Relaxed structures: Pbam PbZrO3(001) on Fm-3m CaS(100)

1 cell of PbZrO3(001) on 4 of CaS(100), with [100] along [001]; the film is strained by −3.3% and −3.7% in the plane and +3.0% along its normal. The learned potential PET-MAD placed the film on the substrate, for up to three pairs of terminations. DFT then relaxed up to 6 Å on each side of the interface, with the rest of the substrate held and the rest of the film rigid, and the same atoms of each slab alone.

The interface (28 Ca, 72 O, 24 Pb, 28 S and 24 Zr atoms), relaxed in r2SCAN+rVV10:
176
Lattice="4.0193 4.0193 0 -8.0386 8.0386 0 0 0 57.6" pbc="T T F"
S -2.006 2.008 7.29
S -6.026 6.027 7.29
S -2.006 6.027 7.29
S -6.026 10.046 7.29
Ca -4.016 4.017 7.372
Ca 0.003 4.017 7.372
Ca -8.035 8.036 7.372
Ca -4.016 8.036 7.372
Ca -2.007 2.009 10.13
Ca -6.027 6.028 10.13
Ca -2.007 6.028 10.13
Ca -6.027 10.047 10.13
S 0 -0.001 10.165
S -4.019 4.019 10.165
S 0 4.019 10.165
S -4.019 8.038 10.165
Ca 0 0 12.988
S -2.01 2.01 12.988
S 2.01 2.01 12.988
Ca -4.019 4.019 12.988
Ca 0 4.019 12.988
S -6.029 6.029 12.988
S -2.01 6.029 12.988
Ca -4.019 8.039 12.988
S 0 0 15.83
Ca -2.01 2.01 15.83
Ca 2.01 2.01 15.83
S -4.019 4.019 15.83
S 0 4.019 15.83
Ca -6.029 6.029 15.83
Ca -2.01 6.029 15.83
S -4.019 8.039 15.83
Ca 0 0 18.672
S -2.01 2.01 18.672
S 2.01 2.01 18.672
Ca -4.019 4.019 18.672
Ca 0 4.019 18.672
S -6.029 6.029 18.672
S -2.01 6.029 18.672
Ca -4.019 8.039 18.672
S -3.999 4.017 21.549
S -0.01 4.023 21.546
Ca -6.007 6.021 21.461
Ca 2.004 6.031 21.471
Ca -2.018 6.052 21.461
S -4.023 8.06 21.55
Ca -6.03 10.044 21.47
S -4.018 12.048 21.544
S -5.958 6.024 24.205
S -2.017 6.105 24.206
S 1.933 2.047 24.256
S 2.048 5.96 24.256
Ca -0.074 4.057 24.477
Ca -3.989 11.983 24.468
Ca -3.973 4.043 24.643
Ca -4.001 8.086 24.638
O -1.349 4.095 26.544
O -3.949 10.717 26.541
O 0.05 6.65 26.681
O -5.412 8.094 26.683
O -3.98 5.551 26.776
Zr -6.003 6.103 26.805
Zr -1.941 6.061 26.806
O -2.493 8.083 26.776
Zr -1.97 2.116 26.852
Zr -5.926 10.093 26.85
O 0.096 1.764 27.084
O 1.753 4.12 27.068
Pb -0.028 4.008 28.836
Pb -3.946 4.129 28.843
Pb -3.917 8.115 28.843
Pb -4.029 12.036 28.844
O -2.101 2.52 28.9
O -1.963 5.756 28.867
O -5.521 9.965 28.898
O -2.289 10.099 28.865
O 0.07 2.27 30.666
O 2.264 4.095 30.671
O -4.013 5.729 30.79
O -2.317 8.05 30.804
Zr -1.964 2.049 31.021
Zr 2.045 2.063 31.017
Zr -5.97 6.054 31.023
Zr -1.987 6.092 31.027
O 0.032 6.076 31.117
O -5.98 8.077 31.106
O -1.972 4.069 31.474
O -3.974 10.1 31.469
O -1.628 1.865 33.115
O 1.851 2.364 33.114
Pb -0.11 3.958 33.113
Pb -3.82 4.18 33.116
O -5.781 5.782 33.114
O -2.304 6.272 33.114
Pb -3.886 8.238 33.116
Pb -4.057 11.948 33.115
O -1.965 4.069 34.757
O -3.974 10.104 34.76
O 0.045 6.074 35.052
O -5.981 8.088 35.073
Zr -1.966 2.054 35.216
Zr 2.049 2.064 35.217
Zr -5.976 6.073 35.215
Zr -1.962 6.085 35.217
O 0.081 2.354 35.507
O 2.349 4.107 35.501
O -4.01 5.777 35.503
O -2.271 8.05 35.492
O -2.025 2.514 37.334
Pb -0.033 3.951 37.332
Pb 3.97 3.973 37.333
Pb -3.891 4.186 37.335
O -1.908 5.631 37.333
Pb -3.878 8.177 37.336
O -5.53 10.05 37.334
O -2.417 10.14 37.334
O 0.081 2.363 39.165
O 2.355 4.107 39.167
O -4.01 5.778 39.165
O -2.268 8.051 39.176
Zr -1.962 6.085 39.45
Zr -1.965 2.053 39.452
Zr 2.048 2.065 39.454
Zr -5.976 6.074 39.452
O 0.045 6.069 39.617
O -5.983 8.089 39.595
O -1.972 4.069 39.912
O -3.974 10.1 39.907
O -1.628 1.865 41.553
O 1.851 2.364 41.553
Pb -0.11 3.958 41.552
Pb -3.82 4.18 41.554
O -5.781 5.782 41.553
O -2.304 6.272 41.553
Pb -3.886 8.238 41.555
Pb -4.057 11.948 41.553
O -1.965 4.069 43.196
O -3.974 10.104 43.199
O 0.045 6.074 43.491
O -5.981 8.088 43.512
Zr -1.966 2.054 43.655
Zr 2.049 2.064 43.655
Zr -5.976 6.073 43.653
Zr -1.962 6.085 43.656
O 0.081 2.354 43.945
O 2.349 4.107 43.94
O -4.01 5.777 43.941
O -2.271 8.05 43.931
O -1.836 5.547 45.737
O -2.497 10.223 45.739
O -1.957 2.403 45.83
Pb 0.007 3.962 45.775
Pb 3.962 4.028 45.772
Pb -3.893 4.165 45.759
Pb -3.885 8.169 45.756
O -5.64 10.108 45.832
O -4.05 6.126 47.267
O -1.913 8.013 47.268
O 0.059 2.647 47.818
O 2.643 4.083 47.819
Zr -5.982 6.048 47.811
Zr -1.994 6.082 47.81
Zr -2.045 2.06 47.931
Zr -5.984 10.02 47.931
O -0.007 5.621 48.083
O -6.443 8.037 48.082
O -2.515 4.063 48.358
O -3.981 9.545 48.355
O -2.6 6.481 49.783
O -1.566 9.463 49.784
O -1.504 1.871 49.944
O 1.866 2.517 49.945
Pb -0.029 3.708 49.966
Pb 3.709 3.997 49.962
Pb -3.619 4.536 50.317
Pb -3.511 8.445 50.316

The strained slab of Pbam PbZrO3(001) alone (72 O, 24 Pb and 24 Zr atoms), relaxed in r2SCAN+rVV10:
120
Lattice="4.0193 4.0193 0 -8.0386 8.0386 0 0 0 38.4" pbc="T T F"
O -1.792 4.075 7.131
O -3.968 10.275 7.13
Zr -1.976 5.943 7.827
O 0.041 6.252 7.772
O -5.804 8.082 7.777
Zr -2.101 10.083 7.825
Zr -1.962 2.217 7.863
O -4.067 5.764 7.934
O -2.281 7.995 7.924
Zr -5.827 10.1 7.861
O 0.154 2.165 8.077
O 2.161 4.177 8.083
Pb -0.01 0.145 9.747
Pb -4.085 4.101 9.709
Pb -3.947 7.972 9.702
O -2.051 2.577 9.831
Pb 0.14 4.016 9.751
O -1.944 5.651 9.809
O -5.466 10.011 9.828
O -2.393 10.114 9.807
O 0.093 2.305 11.571
O 2.296 4.117 11.569
O -4.024 5.748 11.669
O -2.297 8.04 11.688
Zr -1.959 2.077 11.949
Zr -5.987 6.053 11.935
Zr -1.989 6.076 11.94
Zr -5.964 10.104 11.944
O 0.042 6.059 12.058
O -5.995 8.086 12.056
O -1.969 4.072 12.4
O -3.971 10.103 12.395
O -1.625 1.867 14.041
O 1.854 2.366 14.04
Pb -0.107 3.961 14.039
Pb -3.817 4.183 14.042
O -5.778 5.785 14.041
O -2.301 6.275 14.041
Pb -3.883 8.241 14.042
Pb -4.054 11.951 14.041
O -1.962 4.072 15.684
O -3.971 10.107 15.686
O 0.048 6.077 15.978
O -5.978 8.091 15.999
Zr -1.963 2.057 16.142
Zr 2.052 2.067 16.143
Zr -5.973 6.075 16.141
Zr -1.959 6.088 16.144
O 0.084 2.357 16.433
O 2.352 4.11 16.427
O -4.007 5.78 16.429
O -2.268 8.053 16.418
O -2.022 2.517 18.26
Pb -0.031 3.954 18.259
Pb 3.973 3.975 18.259
Pb -3.888 4.189 18.262
O -1.905 5.634 18.26
Pb -3.875 8.179 18.262
O -5.527 10.053 18.26
O -2.414 10.143 18.26
O 0.084 2.366 20.091
O 2.358 4.11 20.093
O -4.007 5.78 20.091
O -2.265 8.054 20.103
Zr -1.962 2.056 20.378
Zr 2.051 2.067 20.38
Zr -5.973 6.076 20.378
Zr -1.959 6.088 20.376
O 0.048 6.072 20.543
O -5.98 8.092 20.521
O -1.969 4.072 20.838
O -3.971 10.103 20.834
O -1.625 1.867 22.479
O 1.854 2.366 22.479
Pb -0.107 3.961 22.478
Pb -3.817 4.183 22.48
O -5.778 5.785 22.479
O -2.301 6.275 22.479
Pb -3.883 8.241 22.481
Pb -4.054 11.951 22.479
O -1.962 4.072 24.122
O -3.971 10.107 24.125
O 0.048 6.077 24.417
O -5.978 8.091 24.438
Zr -1.963 2.057 24.581
Zr 2.052 2.067 24.581
Zr -5.973 6.075 24.58
Zr -1.959 6.088 24.582
O 0.084 2.357 24.872
O 2.352 4.11 24.866
O -4.007 5.78 24.867
O -2.268 8.053 24.857
Pb 0.009 3.965 26.702
Pb 3.965 4.031 26.698
Pb -3.89 4.168 26.686
O -1.834 5.55 26.663
Pb -3.882 8.172 26.682
O -2.494 10.226 26.665
O -1.954 2.406 26.756
O -5.637 10.111 26.758
O -4.047 6.129 28.193
O -1.91 8.016 28.194
O 0.062 2.65 28.744
O 2.646 4.085 28.745
Zr -5.979 6.051 28.737
Zr -1.991 6.085 28.737
Zr -2.042 2.063 28.857
Zr -5.981 10.023 28.857
O -0.004 5.624 29.009
O -6.44 8.039 29.009
O -2.513 4.066 29.284
O -3.978 9.548 29.281
O -2.597 6.484 30.709
O -1.563 9.466 30.71
O -1.501 1.874 30.87
O 1.869 2.52 30.871
Pb -0.026 3.711 30.892
Pb 3.712 4 30.888
Pb -3.616 4.539 31.243
Pb -3.508 8.448 31.243

The interface (28 Ca, 72 O, 24 Pb, 28 S and 24 Zr atoms), relaxed in r2SCAN+rVV10:
176
Lattice="4.0193 4.0193 0 -8.0386 8.0386 0 0 0 56" pbc="T T F"
S -2.006 2.008 6.581
S -6.026 6.027 6.581
S -2.006 6.027 6.581
S -6.026 10.046 6.581
Ca -4.016 4.017 6.662
Ca 0.003 4.017 6.662
Ca -8.035 8.036 6.662
Ca -4.016 8.036 6.662
Ca -2.007 2.009 9.421
Ca -6.027 6.028 9.421
Ca -2.007 6.028 9.421
Ca -6.027 10.047 9.421
S 0 -0.001 9.455
S -4.019 4.019 9.455
S 0 4.019 9.455
S -4.019 8.038 9.455
Ca 0 0 12.278
S -2.01 2.01 12.278
S 2.01 2.01 12.278
Ca -4.019 4.019 12.278
Ca 0 4.019 12.278
S -6.029 6.029 12.278
S -2.01 6.029 12.278
Ca -4.019 8.039 12.278
S 0 0 15.12
Ca -2.01 2.01 15.12
Ca 2.01 2.01 15.12
S -4.019 4.019 15.12
S 0 4.019 15.12
Ca -6.029 6.029 15.12
Ca -2.01 6.029 15.12
S -4.019 8.039 15.12
Ca 0 0 17.962
S -2.01 2.01 17.962
S 2.01 2.01 17.962
Ca -4.019 4.019 17.962
Ca 0 4.019 17.962
S -6.029 6.029 17.962
S -2.01 6.029 17.962
Ca -4.019 8.039 17.962
S -0.006 0.012 20.836
Ca -2.013 2.02 20.756
S 0.011 4.019 20.836
Ca -2.01 6.026 20.759
S -4.016 8.03 20.836
S -0.009 8.045 20.836
Ca -6.021 10.044 20.754
Ca -2.017 10.051 20.758
S -2.035 2.073 23.509
S -1.981 5.983 23.515
S -5.98 10.024 23.503
S -2.066 10.074 23.51
Ca 0.047 4.008 23.843
Ca -0.019 0.04 23.866
Ca -4.011 8.006 23.885
Ca -0.036 8.061 23.873
O -0.04 1.413 25.898
O 1.402 3.987 25.888
O -4.053 5.425 25.901
O -2.627 8.016 25.916
Zr 1.959 1.999 26.093
Zr -2.054 6.041 26.102
Zr 1.988 5.984 26.1
O -0.044 6.473 26.117
O -5.585 8.005 26.096
Zr -2.003 10.013 26.097
O -1.58 3.988 26.236
O -4.058 10.507 26.197
Pb -0.002 0.026 28.097
Pb 0.015 4.024 28.113
O 1.733 2.161 28.162
Pb -3.955 4.113 28.171
O 2.163 5.741 28.165
O -2.332 6.19 28.174
Pb -3.928 8.099 28.156
O -1.87 9.761 28.172
O -1.726 3.999 29.911
O -4.05 10.379 29.946
O -0.055 6.353 30.141
O -5.7 7.996 30.177
Zr -2.039 5.986 30.316
Zr 1.965 6.013 30.299
Zr -6.05 10.013 30.291
Zr -2.067 10.029 30.309
O -4.093 5.527 30.471
O -2.526 7.978 30.462
O -0.016 1.801 30.584
O 1.774 4.014 30.58
O -2.134 2.409 32.392
Pb -0.142 3.846 32.391
Pb 3.861 3.867 32.391
Pb -4 4.08 32.394
O -2.017 5.526 32.392
Pb -3.987 8.071 32.394
O -5.639 9.945 32.393
O -2.526 10.035 32.392
O -0.028 2.258 34.224
O 2.247 4.002 34.225
O -4.118 5.672 34.224
O -2.377 7.946 34.235
Zr 1.94 1.959 34.512
Zr -2.071 5.98 34.508
Zr 1.946 5.967 34.511
Zr -2.065 9.988 34.511
O -0.063 5.963 34.675
O -6.092 7.984 34.653
O -2.08 3.964 34.971
O -4.082 9.995 34.966
O -1.736 1.759 36.612
O 1.742 2.258 36.611
Pb -0.219 3.853 36.61
Pb -3.928 4.075 36.612
O -2.413 6.167 36.611
Pb -3.995 8.133 36.613
O -1.87 9.696 36.611
Pb -4.166 11.843 36.612
O -2.074 3.964 38.254
O -4.083 9.999 38.257
O -0.064 5.969 38.549
O -6.089 7.983 38.57
Zr 1.94 1.958 38.713
Zr -2.071 5.98 38.714
Zr 1.945 5.968 38.713
Zr -2.065 9.987 38.712
O -0.027 2.248 39.004
O 2.24 4.002 38.998
O -4.119 5.672 39
O -2.379 7.945 38.989
O -2.134 2.409 40.831
Pb -0.142 3.846 40.829
Pb 3.861 3.867 40.829
Pb -4 4.08 40.832
O -2.017 5.526 40.83
Pb -3.987 8.071 40.833
O -5.639 9.945 40.831
O -2.526 10.035 40.831
O -0.028 2.258 42.662
O 2.247 4.002 42.664
O -4.118 5.672 42.662
O -2.377 7.946 42.673
Zr -2.071 5.98 42.947
Zr 1.946 5.967 42.949
Zr -2.065 9.988 42.949
Zr 1.94 1.959 42.95
O -0.063 5.963 43.114
O -6.092 7.984 43.091
O -2.08 3.964 43.409
O -4.082 9.995 43.404
O 1.698 2.25 45.046
Pb -0.207 3.899 45.03
Pb -3.945 4.026 45.028
O 2.256 5.726 45.046
O -2.385 6.216 45.046
Pb -4.027 8.117 45.029
O -1.823 9.703 45.046
Pb -4.138 11.864 45.028
O -2.076 3.962 46.528
O -4.083 9.996 46.53
O -0.065 5.963 47.033
Zr 1.961 1.98 47.148
Zr -2.098 5.958 47.144
Zr 1.966 5.987 47.145
O -6.087 7.984 47.05
Zr -2.088 9.969 47.146
O 0.01 2.502 47.502
O 2.493 4.038 47.503
O -4.158 5.423 47.505
O -2.623 7.908 47.494
O -2.215 2.569 49.161
O -1.935 5.362 49.161
O -5.484 9.859 49.166
O -2.691 10.121 49.162
Pb -0.334 3.784 49.413
Pb -3.815 4.149 49.42
Pb -3.915 8.245 49.403
Pb -4.259 11.731 49.415

The strained slab of Pbam PbZrO3(001) alone (72 O, 24 Pb and 24 Zr atoms), relaxed in r2SCAN+rVV10:
120
Lattice="4.0193 4.0193 0 -8.0386 8.0386 0 0 0 38.4" pbc="T T F"
O 2.07 3.96 7.224
O -4.113 5.827 7.245
O -0.131 2.162 7.824
O -0.185 5.853 7.815
O -2.316 8.021 7.836
O -5.983 8.084 7.842
Zr 1.873 2.083 7.91
Zr 1.881 5.817 7.912
Zr -5.975 6.021 7.916
Zr -2.214 5.998 7.904
O -2.27 3.897 8.227
O -4.049 10.156 8.249
Pb -4.053 8.176 9.701
Pb -0.286 3.906 9.793
Pb 0.025 7.93 9.817
O 1.783 2.382 9.9
O 1.953 5.561 9.894
O -5.698 5.925 9.896
O -2.487 6.092 9.895
Pb -4.089 11.873 9.897
O -2.286 3.919 11.506
O -4.077 10.014 11.479
O -0.118 5.77 11.913
O -6.149 8.019 11.928
Zr 1.942 1.99 12.011
Zr -2.129 5.953 12.006
Zr 1.898 5.957 12.033
Zr -2.073 10.004 12.014
O -0.057 2.33 12.158
O -2.312 7.948 12.218
O 2.297 4.009 12.352
O -4.144 5.776 12.434
O -2.137 2.408 14.112
Pb -0.146 3.844 14.111
Pb 3.858 3.866 14.111
Pb -4.003 4.079 14.114
O -2.021 5.524 14.112
Pb -3.991 8.07 14.114
O -5.643 9.943 14.113
O -2.529 10.033 14.112
O -0.032 2.257 15.943
O 2.243 4 15.945
O -4.122 5.671 15.944
O -2.38 7.944 15.955
Zr 1.936 1.958 16.232
Zr -2.074 5.978 16.228
Zr 1.942 5.966 16.231
Zr -2.069 9.986 16.23
O -0.067 5.962 16.395
O -6.096 7.982 16.373
O -2.084 3.962 16.691
O -4.086 9.994 16.686
O -1.74 1.758 18.331
O 1.739 2.257 18.331
Pb -0.222 3.852 18.33
Pb -3.932 4.074 18.332
O -2.416 6.165 18.331
Pb -3.998 8.131 18.333
O -1.874 9.695 18.331
Pb -4.169 11.842 18.331
O -2.078 3.963 19.974
O -4.086 9.998 19.977
O -0.067 5.968 20.269
O -6.093 7.982 20.29
Zr 1.937 1.957 20.433
Zr -2.075 5.979 20.434
Zr 1.941 5.966 20.433
Zr -2.069 9.985 20.432
O -0.031 2.247 20.724
O 2.236 4 20.718
O -4.122 5.67 20.72
O -2.383 7.944 20.709
Pb -0.146 3.844 22.549
Pb 3.858 3.866 22.549
O -2.137 2.408 22.551
Pb -4.003 4.079 22.552
O -2.021 5.524 22.55
Pb -3.991 8.07 22.553
O -5.643 9.943 22.551
O -2.529 10.033 22.551
O -0.032 2.257 24.382
O 2.243 4 24.384
O -4.122 5.671 24.382
O -2.38 7.944 24.393
Zr 1.936 1.958 24.67
Zr -2.074 5.978 24.666
Zr 1.942 5.966 24.669
Zr -2.069 9.986 24.669
O -0.067 5.962 24.834
O -6.096 7.982 24.811
O -2.084 3.962 25.129
O -4.086 9.994 25.124
Pb -0.21 3.898 26.749
Pb -3.949 4.025 26.748
Pb -4.031 8.116 26.749
Pb -4.142 11.863 26.747
O 1.695 2.248 26.766
O 2.253 5.725 26.766
O -2.389 6.215 26.766
O -1.827 9.702 26.766
O -2.08 3.961 28.248
O -4.087 9.994 28.25
O -0.068 5.962 28.753
O -6.09 7.982 28.77
Zr 1.957 1.979 28.868
Zr -2.101 5.957 28.864
Zr 1.963 5.986 28.865
Zr -2.092 9.967 28.866
O 0.006 2.5 29.222
O 2.489 4.036 29.223
O -4.162 5.422 29.225
O -2.627 7.906 29.214
O -2.219 2.567 30.88
O -1.938 5.361 30.881
O -5.487 9.857 30.886
O -2.694 10.12 30.882
Pb -0.337 3.783 31.132
Pb -3.818 4.148 31.14
Pb -3.919 8.243 31.123
Pb -4.263 11.73 31.135

The interface (28 Ca, 72 O, 24 Pb, 28 S and 24 Zr atoms), relaxed in r2SCAN+rVV10:
176
Lattice="4.0193 4.0193 0 -8.0386 8.0386 0 0 0 57.6" pbc="T T F"
S -2.006 2.008 7.218
S -6.026 6.027 7.218
S -2.006 6.027 7.218
S -6.026 10.046 7.218
Ca -4.016 4.017 7.299
Ca 0.003 4.017 7.299
Ca -8.035 8.036 7.299
Ca -4.016 8.036 7.299
S 0 -0.001 10.093
Ca -2.007 2.009 10.058
S -4.019 4.019 10.093
S 0 4.019 10.093
Ca -6.027 6.028 10.058
Ca -2.007 6.028 10.058
S -4.019 8.038 10.093
Ca -6.027 10.047 10.058
Ca 0 0 12.915
S -2.01 2.01 12.915
S 2.01 2.01 12.915
Ca -4.019 4.019 12.915
Ca 0 4.019 12.915
S -6.029 6.029 12.915
S -2.01 6.029 12.915
Ca -4.019 8.039 12.915
S 0 0 15.758
Ca -2.01 2.01 15.758
Ca 2.01 2.01 15.758
S -4.019 4.019 15.758
S 0 4.019 15.758
Ca -6.029 6.029 15.758
Ca -2.01 6.029 15.758
S -4.019 8.039 15.758
Ca 0 0 18.599
S -2.01 2.01 18.599
S 2.01 2.01 18.599
Ca -4.019 4.019 18.599
Ca 0 4.019 18.599
S -6.029 6.029 18.599
S -2.01 6.029 18.599
Ca -4.019 8.039 18.599
Ca -2.008 2.009 21.396
Ca 2.008 2.011 21.396
Ca -6.024 6.029 21.413
Ca -2.01 6.034 21.413
S -4.016 4.021 21.465
S -0.005 4.024 21.459
S -8.034 8.034 21.459
S -4.017 8.042 21.465
S 1.99 2.017 24.171
S -6 6.028 24.221
S 2.016 6.01 24.171
S -2.011 6.058 24.221
Ca -3.981 4.017 24.415
Ca -0.029 4.021 24.406
Ca -4.022 8.078 24.413
Ca -4.018 12.029 24.407
O -3.582 3.969 26.821
O -0.363 4.02 26.833
O -4.068 8.475 26.821
O -4.019 11.696 26.833
Pb -2.041 2.195 26.969
Pb -2.066 5.825 27.038
Pb -5.844 10.016 26.97
Pb -2.215 9.992 27.037
O -4.166 6.059 28.729
O -1.978 7.893 28.727
Zr 0.009 0.052 28.938
O -0.465 2.021 28.936
O 2.019 3.555 28.928
Zr 0.051 4.028 28.938
Zr -4.034 4.038 29.038
Zr -4 8.023 29.039
O 0.363 6.041 29.085
O -6.017 8.398 29.086
O -1.97 4.366 29.313
O -3.678 10.088 29.314
Pb -1.832 2.122 31.057
Pb 2.13 2.192 31.054
O 0.215 3.775 31.099
O 3.76 4.227 31.098
O -4.201 4.322 31.102
O -3.707 7.859 31.101
Pb -2.02 5.909 31.168
Pb -2.131 10.031 31.165
O -1.978 4.056 32.753
O -3.989 10.079 32.75
O -5.998 8.064 33.045
O 0.034 6.059 33.066
Zr 0.033 0.036 33.21
Zr 0.039 4.043 33.208
Zr -3.994 4.054 33.209
Zr -3.99 8.063 33.209
O -0.275 2.002 33.485
O 2.005 3.747 33.495
O -3.694 6.097 33.494
O -1.942 8.363 33.5
Pb -1.883 2.128 35.328
Pb 2.124 2.156 35.328
O -3.535 4.001 35.327
O -0.421 4.091 35.327
Pb -2.073 5.962 35.325
O -4.049 8.523 35.327
Pb -2.057 9.96 35.325
O -3.932 11.64 35.326
O -0.272 2.002 37.169
O 2.005 3.748 37.158
O -3.688 6.097 37.159
O -1.943 8.372 37.158
Zr 0.034 0.036 37.442
Zr 0.039 4.044 37.445
Zr -3.995 4.054 37.446
Zr -3.989 8.062 37.445
O 0.032 6.059 37.587
O -5.998 8.058 37.61
O -1.978 4.052 37.9
O -3.995 10.078 37.905
Pb -1.89 2.189 39.547
O 0.234 3.752 39.545
O 3.711 4.242 39.546
O -4.192 4.353 39.545
Pb -2.061 5.899 39.546
O -3.651 7.874 39.546
Pb -2.134 9.967 39.544
Pb -5.843 10.189 39.547
O -1.978 4.056 41.191
O -3.989 10.079 41.189
O 0.034 6.059 41.504
O -5.998 8.064 41.483
Zr 0.033 0.036 41.648
Zr 0.039 4.043 41.646
Zr -3.994 4.054 41.648
Zr -3.99 8.063 41.647
O -0.275 2.002 41.923
O 2.005 3.747 41.934
O -3.694 6.097 41.932
O -1.942 8.363 41.938
Pb -1.883 2.128 43.767
Pb 2.124 2.156 43.766
O -3.535 4.001 43.765
O -0.421 4.091 43.765
Pb -2.073 5.962 43.764
O -4.049 8.523 43.765
Pb -2.057 9.96 43.764
O -3.932 11.64 43.764
O -0.272 2.002 45.608
O 2.005 3.748 45.596
O -3.688 6.097 45.598
O -1.943 8.372 45.596
Zr 0.024 0.035 45.871
Zr 0.037 4.04 45.879
Zr -3.993 4.059 45.878
O 0.03 6.059 45.937
Zr -3.983 8.065 45.872
O -5.998 8.061 45.972
O -1.978 4.05 46.426
O -3.994 10.078 46.43
O -0.169 0.303 47.987
O 0.31 3.863 47.987
O -3.786 7.792 47.986
O -0.245 8.259 47.987
Pb -1.966 2.223 48.095
Pb -1.991 5.873 48.094
Pb -5.814 10.09 48.093
Pb -2.169 10.066 48.085
O -1.977 4.05 49.592
O -3.989 10.077 49.59
Zr -0.002 0.139 49.978
Zr 0.142 4.019 49.98
Zr -3.956 7.957 49.977
Zr -0.082 8.1 49.981
O 0.032 6.06 50.122
O -5.997 8.065 50.112
O -0.23 2.068 50.368
O 2.069 3.782 50.375
O -3.722 6.028 50.372
O -2.007 8.33 50.381

The strained slab of Pbam PbZrO3(001) alone (72 O, 24 Pb and 24 Zr atoms), relaxed in r2SCAN+rVV10:
120
Lattice="4.0193 4.0193 0 -8.0386 8.0386 0 0 0 38.4" pbc="T T F"
Pb -2.043 5.871 7.365
Pb -2.167 10.016 7.366
Pb -2.003 2.311 7.587
Pb -5.727 10.055 7.587
O -3.436 4.136 7.681
O -0.594 4.194 7.66
O -3.9 8.622 7.683
O -3.845 11.463 7.66
O -0.535 2.01 9.4
O 2.01 3.483 9.398
O -4.71 6.042 9.357
O -1.994 7.346 9.355
Zr 0.023 4.068 9.627
O 0.526 6.053 9.584
Zr -7.991 8.063 9.628
O -6.004 8.561 9.585
Zr -4.064 4.068 9.657
Zr -3.969 7.991 9.658
O -2.018 4.372 10.136
O -3.669 10.039 10.135
Pb -1.857 2.207 11.689
O 0.24 3.766 11.736
O 3.757 4.255 11.735
O -3.764 7.764 11.746
O -0.277 8.279 11.747
Pb -5.828 10.204 11.686
Pb -1.979 6.004 11.845
Pb -2.04 10.07 11.844
O -1.978 4.056 13.406
O -3.989 10.079 13.404
O 0.034 6.059 13.719
O -5.998 8.064 13.698
Zr 0.033 0.036 13.864
Zr 0.039 4.043 13.861
Zr -3.994 4.054 13.863
Zr -3.989 8.063 13.862
O -0.275 2.002 14.138
O 2.005 3.748 14.149
O -3.694 6.097 14.147
O -1.942 8.363 14.153
Pb -1.883 2.128 15.982
Pb 2.124 2.156 15.982
O -3.535 4.001 15.98
O -0.421 4.091 15.98
Pb -2.073 5.962 15.979
O -4.048 8.523 15.98
Pb -2.057 9.96 15.979
O -3.932 11.64 15.98
O -0.272 2.002 17.823
O 2.005 3.748 17.811
O -3.688 6.097 17.813
O -1.943 8.372 17.811
Zr 0.034 0.036 18.096
Zr 0.039 4.044 18.098
Zr -3.995 4.054 18.1
Zr -3.988 8.062 18.099
O 0.032 6.059 18.241
O -5.997 8.058 18.263
O -1.978 4.052 18.554
O -3.995 10.078 18.558
Pb -1.89 2.189 20.201
O 0.234 3.752 20.199
O 3.711 4.242 20.199
O -4.192 4.353 20.199
Pb -2.061 5.899 20.199
O -3.651 7.874 20.199
Pb -2.133 9.967 20.198
Pb -5.843 10.189 20.2
O -1.978 4.056 21.845
O -3.989 10.079 21.842
O -5.998 8.064 22.137
O 0.034 6.059 22.158
Zr 0.033 0.036 22.302
Zr 0.039 4.043 22.3
Zr -3.994 4.054 22.301
Zr -3.989 8.063 22.301
O -0.275 2.002 22.577
O 2.005 3.748 22.587
O -3.694 6.097 22.586
O -1.942 8.363 22.592
Pb -1.883 2.128 24.421
Pb 2.124 2.156 24.42
O -3.535 4.001 24.419
O -0.421 4.091 24.419
Pb -2.073 5.962 24.417
O -4.048 8.523 24.419
Pb -2.057 9.96 24.417
O -3.932 11.64 24.418
O 2.005 3.748 26.25
O -1.943 8.372 26.25
O -0.272 2.002 26.261
O -3.688 6.097 26.251
Zr 0.024 0.035 26.525
Zr 0.037 4.04 26.532
Zr -3.993 4.059 26.532
Zr -3.983 8.065 26.525
O 0.03 6.059 26.591
O -5.998 8.061 26.626
O -1.978 4.05 27.08
O -3.994 10.078 27.083
O -0.169 0.303 28.64
O 0.31 3.863 28.641
O -3.786 7.792 28.639
O -0.245 8.259 28.64
Pb -1.966 2.223 28.749
Pb -1.991 5.873 28.747
Pb -5.814 10.09 28.746
Pb -2.169 10.066 28.738
O -1.977 4.05 30.246
O -3.988 10.077 30.243
Zr -0.002 0.139 30.632
Zr 0.142 4.019 30.634
Zr -3.956 7.957 30.63
Zr -0.082 8.1 30.634
O 0.032 6.06 30.776
O -5.996 8.065 30.765
O -0.23 2.068 31.021
O 2.07 3.782 31.029
O -3.722 6.028 31.025
O -2.007 8.33 31.034
